Relaxed structures from a DFT study of the aqueous cleavage of the Si-O bond of Si(OSiH3)2(CH3)-OSiH3 (a cluster model of a low-k organosilicate) by two HF; 3 further explicit waters, its parts already together

They can include metastable forms and fragments. Learned potentials proposed many of the starting structures.

The reactants' complex (1 C, 2 F, 20 H, 6 O and 4 Si atoms, singlet), relaxed in B3LYP-D4 in a continuum of water:
33
pbc="F F F"
C 2.353 0.491 -0.711
Si 0.622 1.014 -0.425
O 0.076 0.403 1.005
Si -1.21 0.747 2.009
O -0.38 0.446 -1.606
Si -1.459 1.13 -2.675
O 0.411 2.627 -0.403
Si 0.879 4.169 -0.072
F 1.611 -3.115 -0.638
F -0.39 -3.254 2.763
O 1.405 -1.976 1.796
O -2.158 -2.653 0.737
O -0.529 -2.36 -1.365
H 2.999 0.826 0.115
H 2.73 0.925 -1.65
H 2.418 -0.605 -0.783
H -1.003 2.075 2.629
H -2.465 0.752 1.223
H -1.244 -0.305 3.045
H -2.035 0.019 -3.462
H -0.748 2.079 -3.562
H -2.523 1.839 -1.928
H 2.318 4.334 -0.388
H 0.647 4.458 1.363
H 0.069 5.084 -0.908
H -2.813 -3.358 0.626
H 0.392 -2.71 2.368
H 1.595 -2.401 0.926
H 1.02 -1.103 1.566
H -1.159 -2.477 -0.597
H -1.61 -2.928 1.503
H -0.49 -1.392 -1.525
H 0.671 -2.78 -0.976

The products' complex (1 C, 2 F, 20 H, 6 O and 4 Si atoms, singlet), relaxed in B3LYP-D4 in a continuum of water:
33
pbc="F F F"
C -1.712 -2.161 -2.273
Si -0.557 -1.249 -1.184
O -0.763 0.351 -1.201
Si -1.496 1.739 -1.707
O -0.556 -1.795 0.354
Si -1.542 -2.434 1.532
O 0.545 1.484 1.818
Si -0.988 1.58 2.432
F 4.066 -0.433 0.31
F 0.97 -1.484 -1.689
O 2.92 0.626 -1.508
O 1.597 2.653 -0.409
O 1.808 -0.847 1.821
H -2.749 -2.014 -1.928
H -1.492 -3.24 -2.262
H -1.638 -1.796 -3.31
H -1.619 2.658 -0.556
H -2.844 1.411 -2.231
H -0.684 2.36 -2.776
H -1.097 -1.88 2.829
H -2.947 -2.059 1.259
H -1.397 -3.907 1.527
H -1.389 3.002 2.341
H -1.944 0.746 1.662
H -1.015 1.136 3.849
H 1.207 -1.356 1.25
H 2.244 -0.014 -1.795
H 1.197 2.291 0.421
H 2.413 1.401 -1.123
H 3.588 0.032 -0.488
H 2.202 3.352 -0.117
H 2.641 -0.76 1.31
H 1.033 0.608 1.844
